Relaxed structures from a DFT study of an ordered monolayer of the alcohol C12H26O (R-OH → RO* + H*, R = dodecyl, H* on a surface anion) on bare monoclinic ZrO2(-111)

They can include metastable forms, forms that only their symmetry keeps from distorting, and reference structures, such as a clean host or a free molecule. Many lattices were held, and may come from another functional. Learned potentials proposed many of the starting structures, and made any amorphous part.

A slab (24 C, 52 H, 26 O and 12 Zr atoms), relaxed in rev-vdW-DF2 with the first 12 atoms held:
114
Lattice="6.3199 3.705 0 -5.6504 3.705 0 0 0 42" pbc="T T F"
O -3.968 3.232 1
O 5.032 4.147 1.446
O -1.214 4.237 1.537
Zr -2.443 2.347 1.899
O 2.582 4.364 1.927
O 1.8 2.027 2.142
Zr 3.832 2.599 2.155
Zr 0.589 0.353 2.428
Zr 0.657 3.833 2.431
O 0.226 5.848 2.948
O -0.562 2.257 3.149
O -3.377 3.098 3.498
O 3.763 2.957 4.141
O 1.045 3.907 4.523
O 0.247 0.314 4.747
Zr -0.1 5.775 5.06
Zr -0.271 2.305 5.336
O -1.391 4.166 5.256
Zr -3.365 3.559 5.517
O -2.225 1.723 5.594
Zr 2.79 3.867 5.775
O 1.812 1.867 6.094
O 1.647 5.697 6.311
O 4.55 2.954 6.642
O -0.234 2.728 7.397
O -3.009 3.623 7.723
O 2.444 3.757 7.884
Zr 1.523 1.764 8.244
O 0.249 0.173 8.569
Zr 4.548 3.308 8.608
Zr 2.064 5.74 8.592
O 0.087 5.167 8.863
Zr -1.254 3.585 8.993
O -2.225 1.566 9.156
O -2.347 5.489 9.346
O 0.532 2.652 9.956
H 1.074 3.235 10.521
O 2.018 6.042 10.721
H 0.305 0.402 11.039
H -2.945 2.876 11.068
O -1.996 3.329 11.094
H -0.005 6.32 11.09
C 0.978 6.759 11.383
H 3.502 2.413 11.957
H 2.072 1.41 12.184
C -1.728 4.011 12.322
H -0.645 4.235 12.336
C -2.55 5.279 12.551
C 1.06 6.749 12.915
H -0.094 1.433 13.034
H -1.919 3.298 13.145
H 4.821 4.088 13.114
H -4.207 3.169 13.229
H 0.734 5.774 13.322
C -0.458 0.487 13.478
H 2.702 4.048 13.91
C 3.077 1.914 14.04
H 1.242 3.057 13.976
C 2.262 3.155 14.395
H -1.538 5.743 14.411
H -2.983 4.753 14.597
C -0.468 0.625 15.004
H -2.265 1.829 15.039
H -0.768 2.764 15.018
H 0.572 0.679 15.38
C -1.241 1.867 15.461
H 5.412 3.427 15.465
C 2.176 3.366 15.907
H 0.372 4.564 15.897
H 1.863 5.508 15.883
H 3.2 3.424 16.324
C 1.393 4.609 16.325
H 1.718 2.472 16.37
H -3.125 3.277 16.909
H -1.625 4.205 16.895
C -1.337 2.06 16.975
H -0.319 2.107 17.408
C -2.112 3.324 17.356
H 4.501 4.883 17.436
C 1.303 4.768 17.843
H -0.486 5.985 17.862
H 1.015 6.911 17.852
H 0.827 3.868 18.276
H 2.325 4.797 18.267
C 0.537 6.013 18.287
H 1.624 1.064 18.765
H 3.125 1.989 18.755
C -2.241 3.549 18.863
C -3.018 4.819 19.221
H -2.733 2.674 19.326
H -1.232 3.597 19.315
H -0.489 0.909 19.801
H 4.322 3.701 19.802
C 0.449 6.173 19.806
C 5.341 3.723 20.237
H -0.035 5.279 20.245
H 1.471 6.198 20.231
H 0.724 2.588 20.593
H 2.232 3.495 20.589
C -3.157 5.059 20.725
C 1.725 2.634 21.062
H -3.66 4.193 21.194
H -2.151 5.104 21.185
H -1.344 2.358 21.778
C 5.238 3.895 21.753
H 3.451 5.151 21.764
H -0.065 0.208 22.186
C -1.84 1.453 22.163
H 4.745 3.006 22.187
C 1.577 2.885 22.561
H 1.026 3.818 22.763
H 2.561 2.968 23.05
H 1.033 2.063 23.053
H -1.909 1.549 23.258

A slab (24 C, 52 H, 26 O and 12 Zr atoms), relaxed in rev-vdW-DF2 with the first 12 atoms held:
114
Lattice="6.3199 3.705 0 -5.6504 3.705 0 0 0 42" pbc="T T F"
O -3.968 3.232 1
O 5.032 4.147 1.446
O -1.214 4.237 1.537
Zr -2.443 2.347 1.899
O 2.582 4.364 1.927
O 1.8 2.027 2.142
Zr 3.832 2.599 2.155
Zr 0.589 0.353 2.428
Zr 0.657 3.833 2.431
O 0.226 5.848 2.948
O -0.562 2.257 3.149
O -3.377 3.098 3.498
O 3.768 2.966 4.155
O 1.061 3.928 4.53
O 0.238 0.301 4.76
Zr -0.108 5.77 5.075
O -1.41 4.167 5.186
Zr -0.28 2.319 5.317
Zr -3.369 3.573 5.5
O -2.225 1.717 5.591
Zr 2.813 3.84 5.818
O 1.778 1.881 6.083
O 1.656 5.681 6.359
O 4.535 2.869 6.702
O -0.192 2.882 7.341
O -3.061 3.702 7.627
O 2.41 3.707 7.958
Zr 1.481 1.787 8.246
Zr 2.102 5.762 8.505
O -2.12 1.573 8.677
Zr 4.549 3.251 8.721
O -5.386 3.857 8.675
Zr -1.331 3.57 8.925
O 0.161 5.155 9.054
O -2.387 5.397 9.374
O 0.235 2.537 10.01
H -0.104 1.703 10.398
O -3.146 2.823 10.399
H 3.804 4.982 10.835
O 4.14 4.028 10.922
H -3.84 4.649 11.095
H -4.954 3.269 11.282
C -3.891 3.578 11.357
H 1.692 2.903 11.966
H 4.077 2.415 12.18
C 3.776 3.476 12.208
H 1.946 4.622 12.199
C 2.292 3.628 12.538
C -3.464 3.424 12.825
H -3.09 2.405 13.025
H 4.386 3.982 12.98
H -2.639 4.119 13.072
H 0.832 6.69 13.321
H 0.538 0.994 13.362
C -4.718 3.706 13.655
H -0.059 2.983 14.001
C 2.052 3.501 14.046
H 0.26 4.715 14.089
H 2.381 2.502 14.395
C 0.601 3.735 14.476
H 2.701 4.227 14.576
C -4.66 3.638 15.177
H -0.835 1.069 15.337
H -0.404 6.735 15.288
H 2.073 6.369 15.504
H -3.986 4.413 15.587
C 5.891 3.818 15.724
H -1.664 3.114 16.013
C 0.421 3.7 15.997
H -1.409 4.86 16.061
H 0.797 2.735 16.388
C -1.023 3.9 16.459
H 1.063 4.477 16.455
H 3.659 3.177 17.168
C 5.729 3.796 17.239
H 3.888 4.926 17.22
C 4.265 3.974 17.643
H 0.467 6.547 17.645
H 0.024 0.888 17.697
H -3.25 3.254 18.02
C -1.18 3.884 17.983
H -3.032 5.005 18.054
H -0.776 2.933 18.381
H -0.551 4.681 18.423
C -2.624 4.056 18.456
H 1.956 3.334 19.031
C 4.021 3.964 19.149
H 2.173 5.084 19.073
C 2.547 4.138 19.512
H 4.398 3.015 19.577
H 4.617 4.765 19.626
H 1.011 1.451 20.04
H -4.849 3.405 20.005
C -2.782 4.045 19.98
H -2.374 3.098 20.383
C -4.229 4.21 20.445
H -2.161 4.849 20.42
H 0.222 3.484 20.872
H 0.419 5.234 20.898
C 2.275 4.136 21.016
C 0.793 4.298 21.356
H 2.655 3.195 21.457
H 2.856 4.947 21.496
H -0.632 1.594 22.039
H 5.494 3.533 22.014
C -4.397 4.199 21.965
C -0.202 0.647 22.408
H 1.865 1.303 22.406
H -3.983 3.257 22.369
C 0.505 4.309 22.856
H -0.572 4.418 23.06
H 0.842 3.374 23.332
H 1.027 5.141 23.355
H -0.298 0.642 23.505

A slab (24 C, 52 H, 26 O and 12 Zr atoms), relaxed in rev-vdW-DF2 with the first 12 atoms held:
114
Lattice="6.3199 3.705 0 -5.6504 3.705 0 0 0 42" pbc="T T F"
O -3.968 3.232 1
O 5.032 4.147 1.446
O -1.214 4.237 1.537
Zr -2.443 2.347 1.899
O 2.582 4.364 1.927
O 1.8 2.027 2.142
Zr 3.832 2.599 2.155
Zr 0.589 0.353 2.428
Zr 0.657 3.833 2.431
O 0.226 5.848 2.948
O -0.562 2.257 3.149
O -3.377 3.098 3.498
O 3.763 2.959 4.142
O 1.046 3.907 4.522
O 0.248 0.313 4.747
Zr -0.1 5.773 5.06
Zr -0.27 2.305 5.331
O -1.394 4.168 5.254
Zr -3.367 3.558 5.518
O -2.223 1.724 5.597
Zr 2.789 3.867 5.778
O 1.811 1.866 6.096
O 1.647 5.694 6.313
O 4.553 2.957 6.643
O -0.219 2.752 7.383
O -3.024 3.621 7.723
O 2.448 3.75 7.889
Zr 1.521 1.767 8.253
O 0.25 0.174 8.612
Zr 4.545 3.3 8.608
Zr 2.065 5.732 8.609
O 0.089 5.171 8.84
Zr -1.255 3.592 8.972
O -2.214 1.566 9.151
O -2.343 5.472 9.352
O 0.517 2.695 9.933
H 0.271 2.131 10.69
O 2.068 6.061 10.73
H 0.21 0.307 11.084
H -2.881 2.862 11.089
O -1.913 3.273 11.118
H 0.049 6.15 11.163
C 0.999 6.667 11.429
H 3.543 2.367 11.971
H 2.141 1.339 12.218
C -1.64 3.971 12.339
H -0.561 4.21 12.332
C -2.48 5.226 12.573
C 1.134 6.69 12.958
H -0.004 1.377 13.099
H -4.125 3.121 13.236
H -1.811 3.261 13.17
H 4.901 4.038 13.17
H 0.828 5.719 13.39
C -0.376 0.427 13.533
H 2.774 3.993 13.942
H 1.317 3.003 14.015
C 3.153 1.859 14.063
C 2.34 3.099 14.428
H -1.459 5.689 14.427
H -2.9 4.696 14.621
C -0.384 0.562 15.057
H -2.18 1.766 15.098
H -0.683 2.701 15.073
H 0.656 0.613 15.433
C -1.154 1.803 15.517
H 5.494 3.363 15.516
C 2.265 3.304 15.942
H 1.95 5.446 15.928
H 0.46 4.5 15.953
H 1.81 2.408 16.406
H 3.292 3.359 16.352
C 1.485 4.544 16.372
C -1.244 1.995 17.031
H -3.034 3.211 16.979
H -1.535 4.14 16.952
C -2.017 3.259 17.417
H -0.224 2.04 17.46
H 4.595 4.817 17.492
C 1.408 4.701 17.891
H -0.383 5.915 17.922
H 1.116 6.844 17.906
H 0.938 3.8 18.327
H 2.434 4.732 18.306
C 0.642 5.944 18.342
H 3.229 1.923 18.819
H -3.921 4.701 18.839
C -2.133 3.484 18.925
C -2.91 4.752 19.288
H -2.619 2.608 19.394
H -1.12 3.535 19.368
H -0.386 0.838 19.855
H 4.429 3.624 19.868
C 0.561 6.103 19.861
C 5.451 3.651 20.296
H 0.082 5.208 20.302
H 1.585 6.131 20.281
H 0.835 2.515 20.666
H 2.34 3.428 20.655
C -3.041 4.993 20.793
C 1.838 2.566 21.131
H -2.033 5.041 21.247
H -3.539 4.125 21.264
H -1.225 2.287 21.838
C 5.358 3.824 21.812
H 3.571 5.078 21.835
H 0.058 0.139 22.238
C -1.718 1.381 22.227
H 4.87 2.934 22.252
C 1.694 2.82 22.63
H 1.14 3.752 22.831
H 1.154 1.998 23.126
H 2.679 2.909 23.116
H -1.779 1.479 23.322

A slab (12 C, 26 H, 25 O and 12 Zr atoms), relaxed in rev-vdW-DF2 with the first 12 atoms held:
75
Lattice="6.3199 3.705 0 -5.6504 3.705 0 0 0 42" pbc="T T F"
O -3.968 3.232 1
O 5.032 4.147 1.446
O -1.214 4.237 1.537
Zr -2.443 2.347 1.899
O 2.582 4.364 1.927
O 1.8 2.027 2.142
Zr 3.832 2.599 2.155
Zr 0.589 0.353 2.428
Zr 0.657 3.833 2.431
O 0.226 5.848 2.948
O -0.562 2.257 3.149
O -3.377 3.098 3.498
O 3.775 2.987 4.153
O 1.057 3.921 4.531
O 0.246 0.313 4.755
Zr -0.128 5.786 5.099
O -1.418 4.176 5.161
Zr -0.266 2.323 5.294
Zr -3.36 3.596 5.491
O -2.213 1.743 5.649
Zr 2.859 3.824 5.822
O 1.771 1.903 6.097
O 1.661 5.673 6.322
O 4.525 2.874 6.724
O -0.216 2.914 7.334
O -3.054 3.706 7.622
O 2.456 3.767 7.986
Zr 1.49 1.812 8.262
Zr 1.973 5.798 8.389
O 0.194 0.222 8.465
Zr -1.298 3.626 8.868
Zr 4.504 3.368 8.96
O 0.123 5.218 9.026
O -2.457 1.839 9.276
O -2.418 5.386 9.402
O 0.231 2.533 9.95
H -0.146 1.758 10.434
H -4.298 3.329 10.792
O 5.031 3.579 10.877
H 0.153 5.468 11.534
H -1.94 3.127 11.754
C -4.714 3.349 11.823
C 0.166 6.546 11.796
H 0.941 0.714 12.108
H 2.603 5.216 12.401
C -3.776 2.565 12.736
H 0.429 3.006 12.765
C -2.369 3.163 12.776
H -0.276 6.642 12.809
H -2.427 4.236 13.047
H -1.374 1.368 13.439
C -1.427 2.434 13.732
H 2.778 2.839 13.825
C -0.016 3.024 13.78
H 2.124 6.25 13.761
H -0.074 4.093 14.065
H 0.955 1.218 14.479
C 0.901 2.289 14.758
H -1.862 2.448 14.752
C 2.316 2.865 14.833
H -0.56 6.453 14.947
H 2.261 3.935 15.112
H -2.359 4.769 15.535
C 3.214 2.129 15.829
H 0.446 2.31 15.768
C 4.617 2.724 15.947
H 1.777 6.288 16.031
H 4.543 3.782 16.269
H -0.05 4.613 16.582
H 2.731 2.133 16.825
C -0.123 5.667 16.911
C 1.278 6.271 17.015
H -5.084 3.607 17.376
H 1.919 5.7 17.705
H -0.592 5.641 17.912

A slab (12 C, 26 H, 25 O and 12 Zr atoms), relaxed in rev-vdW-DF2 with the first 12 atoms held:
75
Lattice="6.3199 3.705 0 -5.6504 3.705 0 0 0 42" pbc="T T F"
O -3.968 3.232 1
O 5.032 4.147 1.446
O -1.214 4.237 1.537
Zr -2.443 2.347 1.899
O 2.582 4.364 1.927
O 1.8 2.027 2.142
Zr 3.832 2.599 2.155
Zr 0.589 0.353 2.428
Zr 0.657 3.833 2.431
O 0.226 5.848 2.948
O -0.562 2.257 3.149
O -3.377 3.098 3.498
O 3.775 2.997 4.137
O 1.053 3.923 4.522
O 0.247 0.329 4.745
Zr -0.101 5.783 5.053
O -1.401 4.168 5.152
Zr -0.273 2.322 5.347
Zr -3.363 3.615 5.505
O -2.197 1.734 5.691
Zr 2.788 3.861 5.778
O 1.784 1.913 6.117
O 1.666 5.71 6.303
O 4.481 2.842 6.637
O -0.159 3.011 7.398
O -2.929 3.705 7.621
O 2.486 3.822 7.919
O 0.183 0.285 8.087
Zr 1.566 1.787 8.335
Zr 2.081 5.855 8.471
Zr 4.594 3.407 8.568
Zr -1.264 3.645 8.932
O 0.236 5.362 9.13
O -2.182 1.655 9.222
O -2.222 5.552 9.298
O 0.408 2.632 9.974
O -3.772 3.63 10.013
H 0.22 2.022 10.712
H -1.395 4.128 11.34
C -4.168 3.547 11.364
H -5.25 3.821 11.469
H 2.223 6.199 11.715
H 2.279 1.777 11.934
C -1.858 3.989 12.336
H 0.872 4.335 12.312
C -3.317 4.432 12.276
H -1.803 2.906 12.563
H -1.011 5.846 13.043
C 0.457 4.277 13.338
H -3.751 4.394 13.293
H 3.215 4.603 13.287
C -0.99 4.773 13.318
H 0.469 3.202 13.608
H 1.34 6.123 14.038
H -0.743 1.146 14.295
C 2.8 4.548 14.315
H -1.423 4.707 14.335
C 1.356 5.048 14.302
H 2.814 3.474 14.585
H -2.614 2.689 14.992
C -1.178 1.101 15.314
H 1.586 1.424 15.298
H 0.938 4.986 15.327
C 3.704 5.323 15.273
H 5.137 3.735 15.594
H -0.283 2.946 16.01
C 1.16 1.362 16.316
C -0.281 1.873 16.283
H 3.275 5.281 16.294
H -4.49 3.993 16.58
H 2.081 3.205 17.035
H -0.713 1.818 17.301
C 2.054 2.132 17.287
H -2.56 5.463 17.267
H 1.685 2.044 18.322

A slab (12 C, 26 H, 25 O and 12 Zr atoms), relaxed in rev-vdW-DF2 with the first 12 atoms held:
75
Lattice="6.3199 3.705 0 -5.6504 3.705 0 0 0 42" pbc="T T F"
O -3.968 3.232 1
O 5.032 4.147 1.446
O -1.214 4.237 1.537
Zr -2.443 2.347 1.899
O 2.582 4.364 1.927
O 1.8 2.027 2.142
Zr 3.832 2.599 2.155
Zr 0.589 0.353 2.428
Zr 0.657 3.833 2.431
O 0.226 5.848 2.948
O -0.562 2.257 3.149
O -3.377 3.098 3.498
O 3.765 2.98 4.145
O 1.05 3.904 4.518
O 0.248 0.315 4.745
Zr -0.106 5.77 5.067
O -1.403 4.167 5.22
Zr -0.266 2.305 5.301
Zr -3.374 3.559 5.517
O -2.209 1.725 5.624
Zr 2.789 3.873 5.8
O 1.809 1.876 6.109
O 1.65 5.687 6.302
O 4.527 2.923 6.66
O -0.172 2.856 7.339
O -3.015 3.638 7.689
O 2.48 3.771 7.953
Zr 1.549 1.784 8.264
O 0.229 0.226 8.475
Zr 4.555 3.301 8.633
Zr 2.07 5.799 8.662
O 0.105 5.197 8.85
Zr -1.234 3.571 8.864
O -2.129 1.618 9.153
O -2.341 5.415 9.391
O 0.425 2.673 9.966
O 2.185 6.337 10.596
H 0.244 2.011 10.659
H 5.365 3.921 10.804
H -0.285 5.885 11.263
C 0.014 6.897 11.59
C -4.779 3.216 11.702
H 3.099 4.205 11.781
H -4.416 4.262 11.834
H 3.124 2.486 12.194
C 3.369 3.493 12.586
H 1.842 6.383 12.625
H 0.721 4.259 12.691
C 4.878 3.572 12.843
H -1.17 0.89 13.166
H 0.802 2.585 13.242
C 1.011 3.628 13.553
H -1.667 4.491 13.703
H -0.491 6.605 13.675
C 2.511 3.781 13.817
H -1.585 2.803 14.218
H 2.716 4.809 14.175
C -1.354 3.837 14.541
H 2.807 3.109 14.646
H -4.014 4.653 14.746
C 0.152 3.977 14.769
H 0.377 5.015 15.082
H -3.92 2.983 15.314
H 0.451 3.338 15.621
C -3.686 4.027 15.598
H -0.718 1.123 15.807
C -2.175 4.172 15.788
H -1.946 5.208 16.107
H 0.064 6.883 16.457
H -1.85 3.52 16.621
C -0.349 0.526 16.658
C 1.159 0.697 16.843
H 1.386 1.744 17.117
H -0.907 0.839 17.555
H -4.15 3.785 17.694
